Relaxed structures: Fm-3m AgCl(100) on P-3m1 SnSe2(0001)

5 cells of AgCl(100) on 6 of SnSe2(0001), with [011] along [11-20]; the film is strained by +2.4% and −1.4% in the plane and −0.3% along its normal. The learned potential PET-MAD placed the film on the substrate, for up to three pairs of terminations. DFT then relaxed up to 6 Å on each side of the interface, with the rest of the substrate held and the rest of the film rigid, and the same atoms of each slab alone.

The interface (40 Ag, 40 Cl, 48 Se and 24 Sn atoms), relaxed in r2SCAN+rVV10:
152
Lattice="3.8345 0 0 0 19.9247 0 0 0 57.6" pbc="T T F"
Se 1.925 1.112 6.81
Se 0.008 4.433 6.81
Se 1.925 7.754 6.81
Se 0.008 11.075 6.81
Se 1.925 14.395 6.81
Se 0.008 17.716 6.81
Sn 0.008 0.003 8.378
Sn 1.925 3.324 8.378
Sn 0.008 6.645 8.378
Sn 1.925 9.966 8.378
Sn 0.008 13.286 8.378
Sn 1.925 16.607 8.378
Se 0.005 2.217 9.952
Se 1.922 5.537 9.952
Se 0.005 8.858 9.952
Se 1.922 12.179 9.952
Se 0.005 15.5 9.952
Se 1.922 18.82 9.952
Se 1.917 1.107 12.985
Se 0 4.428 12.985
Se 1.917 7.749 12.985
Se 0 11.069 12.985
Se 1.917 14.39 12.985
Se 0 17.711 12.985
Sn 0 0 14.56
Sn 1.917 3.321 14.56
Sn 0 6.642 14.56
Sn 1.917 9.962 14.56
Sn 0 13.283 14.56
Sn 1.917 16.604 14.56
Se 0 2.214 16.136
Se 1.917 5.535 16.136
Se 0 8.855 16.136
Se 1.917 12.176 16.136
Se 0 15.497 16.136
Se 1.917 18.818 16.136
Se 1.917 1.107 19.205
Se 0 4.428 19.205
Se 1.917 7.749 19.205
Se 0 11.069 19.205
Se 1.917 14.39 19.205
Se 0 17.711 19.205
Sn 0 0 20.781
Sn 1.917 3.321 20.781
Sn 0 6.642 20.781
Sn 1.917 9.962 20.781
Sn 0 13.283 20.781
Sn 1.917 16.604 20.781
Se 0 2.214 22.356
Se 1.917 5.535 22.356
Se 0 8.855 22.356
Se 1.917 12.176 22.356
Se 0 15.497 22.356
Se 1.917 18.818 22.356
Se 1.913 1.132 25.286
Se 0.019 17.688 25.26
Se 0.018 4.447 25.432
Se 1.911 14.346 25.383
Se 1.913 7.741 25.535
Se 0.025 11.034 25.511
Sn 0.011 19.91 26.828
Sn 1.922 16.625 26.861
Sn 1.926 3.279 26.959
Sn 0.007 13.309 27.003
Sn 0.004 6.608 27.086
Sn 1.934 9.964 27.104
Se 1.963 18.836 28.412
Se 3.811 2.123 28.496
Se 3.798 15.593 28.493
Se 1.963 5.432 28.634
Se 1.978 12.244 28.627
Se 3.798 8.831 28.692
Ag 2.939 0.881 31.303
Ag 2.968 16.671 31.283
Ag 3.025 4.878 31.361
Ag 2.789 8.794 31.384
Ag 3.03 12.703 31.36
Cl 0.558 18.751 31.44
Cl 1.381 2.874 31.466
Cl 0.867 6.847 31.539
Cl 0.924 10.755 31.537
Cl 1.351 14.709 31.465
Ag 1.042 18.745 34.131
Cl 2.93 0.81 34.172
Ag 1.011 2.79 34.164
Cl 2.973 4.786 34.172
Ag 1.03 6.784 34.213
Cl 2.898 8.789 34.174
Ag 1.028 10.788 34.213
Cl 2.978 12.788 34.17
Ag 1.016 14.78 34.165
Cl 2.928 16.76 34.166
Ag 2.942 0.816 36.903
Cl 1.024 2.808 36.903
Ag 2.942 4.801 36.903
Cl 1.024 6.793 36.903
Ag 2.942 8.786 36.903
Cl 1.024 10.778 36.903
Ag 2.942 12.771 36.903
Cl 1.024 14.763 36.903
Ag 2.942 16.756 36.903
Cl 1.024 18.748 36.903
Cl 2.942 0.816 39.646
Ag 1.024 2.808 39.646
Cl 2.942 4.801 39.646
Ag 1.024 6.793 39.646
Cl 2.942 8.786 39.646
Ag 1.024 10.778 39.646
Cl 2.942 12.771 39.646
Ag 1.024 14.763 39.646
Cl 2.942 16.756 39.646
Ag 1.024 18.748 39.646
Ag 2.942 0.816 42.388
Cl 1.024 2.808 42.388
Ag 2.942 4.801 42.388
Cl 1.024 6.793 42.388
Ag 2.942 8.786 42.388
Cl 1.024 10.778 42.388
Ag 2.942 12.771 42.388
Cl 1.024 14.763 42.388
Ag 2.942 16.756 42.388
Cl 1.024 18.748 42.388
Cl 2.942 0.816 45.131
Ag 1.024 2.808 45.131
Cl 2.942 4.801 45.131
Ag 1.024 6.793 45.131
Cl 2.942 8.786 45.131
Ag 1.024 10.778 45.131
Cl 2.942 12.771 45.131
Ag 1.024 14.763 45.131
Cl 2.942 16.756 45.131
Ag 1.024 18.748 45.131
Cl 1.052 2.82 47.838
Cl 1.052 6.804 47.838
Cl 1.052 10.789 47.838
Cl 1.052 14.774 47.838
Cl 1.052 18.759 47.838
Ag 2.971 0.823 47.962
Ag 2.971 4.808 47.962
Ag 2.971 8.793 47.962
Ag 2.971 12.778 47.962
Ag 2.971 16.763 47.962
Ag 1.036 2.817 50.528
Ag 1.036 6.802 50.528
Ag 1.036 10.787 50.528
Ag 1.036 14.772 50.528
Ag 1.036 18.757 50.528
Cl 2.953 0.83 50.732
Cl 2.953 4.814 50.732
Cl 2.953 8.8 50.732
Cl 2.953 12.784 50.732
Cl 2.953 16.769 50.732

The strained slab of Fm-3m AgCl(100) alone (40 Ag and 40 Cl atoms), relaxed in r2SCAN+rVV10:
80
Lattice="3.8345 0 0 0 19.9247 0 0 0 33.6" pbc="T T F"
Cl 1.454 3.466 7.1
Cl 0.785 7.493 7.11
Cl 0.865 11.389 7.109
Cl 1.39 15.319 7.106
Cl 0.584 19.337 7.095
Ag 3.179 13.502 7.429
Ag 2.625 17.55 7.442
Ag 3.242 1.671 7.452
Ag 2.797 5.681 7.484
Ag 2.776 9.56 7.474
Ag 1.027 2.802 9.838
Ag 1.058 6.785 9.847
Ag 0.983 10.774 9.847
Ag 1.03 14.756 9.834
Ag 1.039 18.746 9.841
Cl 2.826 0.824 10.013
Cl 3.079 4.801 10.021
Cl 2.883 8.775 10.027
Cl 2.889 12.764 10.019
Cl 3.056 16.761 10.014
Ag 2.96 0.8 12.706
Cl 1.043 2.793 12.706
Ag 2.96 4.785 12.706
Cl 1.043 6.778 12.706
Ag 2.96 8.77 12.706
Cl 1.043 10.763 12.706
Ag 2.96 12.755 12.706
Cl 1.043 14.748 12.706
Ag 2.96 16.74 12.706
Cl 1.043 18.733 12.706
Cl 2.96 0.8 15.449
Ag 1.043 2.793 15.449
Cl 2.96 4.785 15.449
Ag 1.043 6.778 15.449
Cl 2.96 8.77 15.449
Ag 1.043 10.763 15.449
Cl 2.96 12.755 15.449
Ag 1.043 14.748 15.449
Cl 2.96 16.74 15.449
Ag 1.043 18.733 15.449
Ag 2.96 0.8 18.191
Cl 1.043 2.793 18.191
Ag 2.96 4.785 18.191
Cl 1.043 6.778 18.191
Ag 2.96 8.77 18.191
Cl 1.043 10.763 18.191
Ag 2.96 12.755 18.191
Cl 1.043 14.748 18.191
Ag 2.96 16.74 18.191
Cl 1.043 18.733 18.191
Cl 2.96 0.8 20.934
Ag 1.043 2.793 20.934
Cl 2.96 4.785 20.934
Ag 1.043 6.778 20.934
Cl 2.96 8.77 20.934
Ag 1.043 10.763 20.934
Cl 2.96 12.755 20.934
Ag 1.043 14.748 20.934
Cl 2.96 16.74 20.934
Ag 1.043 18.733 20.934
Cl 1.07 2.804 23.641
Cl 1.07 6.789 23.641
Cl 1.07 10.774 23.641
Cl 1.07 14.759 23.641
Cl 1.07 18.744 23.641
Ag 2.989 0.808 23.765
Ag 2.989 4.793 23.765
Ag 2.989 8.778 23.765
Ag 2.989 12.762 23.765
Ag 2.989 16.747 23.765
Ag 1.055 2.802 26.331
Ag 1.055 6.786 26.331
Ag 1.055 10.771 26.331
Ag 1.055 14.756 26.331
Ag 1.055 18.741 26.331
Cl 2.971 0.814 26.535
Cl 2.971 4.799 26.535
Cl 2.971 8.784 26.535
Cl 2.971 12.769 26.535
Cl 2.971 16.754 26.535
